Relaxed structures from a DFT study of RuO4 adsorbed on hydroxylated monoclinic HfO2(-111), with 2.3 terminal OH and 2.3 bridging OH per nm²

They can include metastable forms and reference structures, such as a clean host or a free molecule. Learned potentials proposed many of the starting structures, and made any amorphous part.

A slab (H12Hf36O82Ru), relaxed in r2SCAN+rVV10 with the first 45 atoms held:
131
Lattice="11.8704 0 0 -4.9449 11.0328 0 0 0 28" pbc="T T F"
H 5.751 0.775 5.004
H 0.148 4.439 5
H 6.411 8.122 5.001
O 6.536 0.742 5.556
O 0.933 4.409 5.553
O 7.196 8.091 5.554
H 7.313 2.317 5.789
H 1.708 5.995 5.787
H -3.897 9.674 5.787
O 7.827 3.063 6.194
O 2.221 6.74 6.193
O -3.384 10.418 6.194
O 10.59 0.437 6.717
O 4.985 4.115 6.717
O -0.62 7.793 6.717
O 4.18 0.523 6.891
O -1.425 4.201 6.891
O 4.84 7.878 6.891
O 1.743 1.992 7.309
Hf 9.5 2.307 7.263
O 8.008 5.67 7.308
Hf 3.895 5.984 7.263
O 2.403 9.348 7.307
Hf -1.71 9.662 7.263
Hf 6.26 0.164 7.485
O 8.253 0.694 7.528
Hf 3.756 2.563 7.468
Hf 0.655 3.841 7.484
O 2.648 4.372 7.528
Hf -1.849 6.241 7.467
Hf 6.92 7.519 7.484
O -2.957 8.05 7.527
Hf 4.416 9.918 7.467
Hf 0.508 0.409 7.787
Hf 6.774 4.087 7.787
Hf 1.168 7.764 7.787
O 5.817 2.115 8.188
O 0.213 5.793 8.187
O 6.478 9.47 8.187
O -0.555 2.245 8.378
O 5.71 5.923 8.378
O 0.104 9.6 8.378
O 8.502 3.201 8.729
O 2.897 6.879 8.728
O -2.708 10.556 8.728
O 3.696 2.763 9.43
O -1.911 6.451 9.439
O 4.365 10.118 9.434
O 6.607 0.139 9.788
O 1.006 3.825 9.786
O 7.287 7.51 9.803
O 0.211 0.291 9.944
O 6.473 3.984 9.936
O 0.862 7.661 9.944
Hf 5.49 1.977 10.29
Hf -0.124 5.661 10.31
Hf 6.157 9.328 10.292
Hf -0.265 2.275 10.539
Hf 5.999 5.963 10.54
O 4.222 0.414 10.624
O -1.382 4.081 10.606
O 4.884 7.772 10.602
Hf 0.387 9.634 10.588
O 9.63 1.667 10.669
Hf 8.514 3.483 10.747
O 4.024 5.37 10.675
Hf 2.9 7.18 10.749
O -1.593 9.033 10.693
Hf -2.689 10.851 10.751
Hf 8.357 0.114 10.977
Hf 2.755 3.812 10.969
Hf -2.823 7.453 11.019
O 1.782 1.792 11.353
O 8.037 5.466 11.366
O 2.426 9.156 11.359
O 7.228 1.941 11.484
O 1.628 5.642 11.496
O -3.973 9.306 11.547
O 4.556 3.027 11.826
O -1.073 6.641 11.871
O 5.213 10.329 11.854
O -0.273 2.526 12.565
O 5.999 6.265 12.573
O 0.352 9.876 12.619
O 8.803 3.462 12.883
O 3.204 7.203 12.915
O -2.378 10.886 12.955
O 2.428 3.698 13.051
O 3.095 11.03 13.072
O -3.152 7.339 13.155
Hf 1.481 1.704 13.5
Hf 7.741 5.333 13.489
Hf 2.096 9.039 13.503
O 5.601 1.451 13.741
Hf 7.595 1.928 13.794
Hf 4.499 3.272 13.781
O 0.003 5.031 13.77
Hf 1.989 5.612 13.814
Hf -3.616 9.322 13.752
Hf 5.144 10.573 13.807
Hf -1.111 6.777 13.916
O 6.296 8.771 13.866
O 0.247 0.107 13.979
Hf -1.265 3.414 14.043
O 6.516 3.793 13.975
Hf 4.999 7.157 14.035
O 0.905 7.431 14.03
Hf -0.595 10.954 14.141
O 9.673 1.545 14.425
O 4.074 5.282 14.414
O -1.467 8.905 14.425
O 3.268 1.781 14.525
O 9.499 5.183 14.528
O 3.929 9.019 14.551
O 1.182 10.148 15.046
O 0.431 2.692 15.096
O 6.693 6.359 15.106
H 0.944 3.445 15.499
H 1.678 10.868 15.515
H 7.256 7.005 15.562
O 7.319 1.41 15.74
O 1.727 4.97 15.723
O -3.576 8.934 15.794
O -1.565 7.151 16.042
O -1.384 10.587 16.098
H 8.095 1.399 16.304
H 2.499 4.939 16.294
H 7.698 9.3 16.452
Ru -1.406 8.841 16.558
O 0.212 8.739 17.002
O -2.264 8.91 18.007

A slab (H12Hf36O82Ru), relaxed in r2SCAN+rVV10 with the first 45 atoms held:
131
Lattice="11.8704 0 0 -4.9449 11.0328 0 0 0 28" pbc="T T F"
H 5.751 0.775 5.004
H 0.148 4.439 5
H 6.411 8.122 5.001
O 6.536 0.742 5.556
O 0.933 4.409 5.553
O 7.196 8.091 5.554
H 7.313 2.317 5.789
H 1.708 5.995 5.787
H -3.897 9.674 5.787
O 7.827 3.063 6.194
O 2.221 6.74 6.193
O -3.384 10.418 6.194
O 10.59 0.437 6.717
O 4.985 4.115 6.717
O -0.62 7.793 6.717
O 4.18 0.523 6.891
O -1.425 4.201 6.891
O 4.84 7.878 6.891
O 1.743 1.992 7.309
Hf 9.5 2.307 7.263
O 8.008 5.67 7.308
Hf 3.895 5.984 7.263
O 2.403 9.348 7.307
Hf -1.71 9.662 7.263
Hf 6.26 0.164 7.485
O 8.253 0.694 7.528
Hf 3.756 2.563 7.468
Hf 0.655 3.841 7.484
O 2.648 4.372 7.528
Hf -1.849 6.241 7.467
Hf 6.92 7.519 7.484
O -2.957 8.05 7.527
Hf 4.416 9.918 7.467
Hf 0.508 0.409 7.787
Hf 6.774 4.087 7.787
Hf 1.168 7.764 7.787
O 5.817 2.115 8.188
O 0.213 5.793 8.187
O 6.478 9.47 8.187
O -0.555 2.245 8.378
O 5.71 5.923 8.378
O 0.104 9.6 8.378
O 8.502 3.201 8.729
O 2.897 6.879 8.728
O -2.708 10.556 8.728
O 3.702 2.772 9.431
O -1.901 6.457 9.431
O 4.366 10.133 9.437
O 6.622 0.14 9.798
O 1.011 3.831 9.777
O 7.276 7.526 9.799
O 0.207 0.296 9.946
O 6.466 3.978 9.944
O 0.862 7.656 9.939
Hf 5.5 1.979 10.295
Hf -0.11 5.655 10.29
Hf 6.138 9.341 10.31
Hf -0.266 2.283 10.542
Hf 0.391 9.633 10.55
O 4.226 0.413 10.593
O -1.387 4.093 10.579
Hf 5.994 5.972 10.567
O 4.874 7.764 10.572
O 9.639 1.669 10.708
Hf 8.512 3.494 10.746
O 4.029 5.359 10.7
O -1.595 9.042 10.68
Hf -2.69 10.867 10.741
Hf 2.91 7.17 10.762
Hf 8.379 0.099 11.007
Hf 2.757 3.801 10.976
Hf -2.848 7.471 10.977
O 1.776 1.807 11.34
O 8.03 5.482 11.324
O 2.418 9.142 11.365
O 7.244 1.944 11.501
O 1.627 5.63 11.5
O -3.974 9.318 11.55
O 4.534 2.984 11.84
O -1.063 6.675 11.845
O 5.191 10.261 11.891
O -0.25 2.621 12.553
O 6.009 6.324 12.602
O 0.351 9.882 12.589
O 8.82 3.547 12.894
O 3.215 7.184 12.941
O -2.358 10.908 12.9
O 2.434 3.678 13.076
O -3.178 7.356 13.087
O 3.076 11.018 13.098
Hf 1.484 1.725 13.488
Hf 7.744 5.356 13.47
Hf 2.124 9.026 13.501
O 5.588 1.383 13.746
O -0.004 5.093 13.749
Hf -3.575 9.343 13.708
O 0.228 0.143 13.774
Hf 7.587 1.938 13.777
Hf 4.492 3.215 13.802
Hf 1.994 5.616 13.81
Hf -1.112 6.89 13.806
O 6.498 3.748 13.883
Hf 5.128 10.628 13.905
Hf -1.255 3.497 14.025
O 0.89 7.461 14.006
O 6.375 8.753 14.083
Hf -0.588 10.84 14.066
Hf 5.023 7.128 14.184
O 9.657 1.619 14.353
O 4.06 5.236 14.427
O -1.625 8.919 14.444
O 3.909 8.993 14.51
O 3.261 1.674 14.576
O -2.341 5.352 14.564
O 0.417 2.712 15.082
O 6.687 6.137 15.054
O 1.084 10.066 15.103
H 0.931 3.45 15.505
H 1.605 10.813 15.501
O 7.323 1.345 15.707
O 1.697 5.024 15.732
H 7.15 6.549 15.833
O -3.816 9.791 15.875
O 5.586 10.503 16.013
H 8.106 1.294 16.261
H 2.471 4.997 16.301
O 5.348 7.952 16.432
H -3.225 7.833 16.724
Ru 6.567 9.186 16.66
O 7.727 7.56 16.853
O 6.613 9.581 18.278
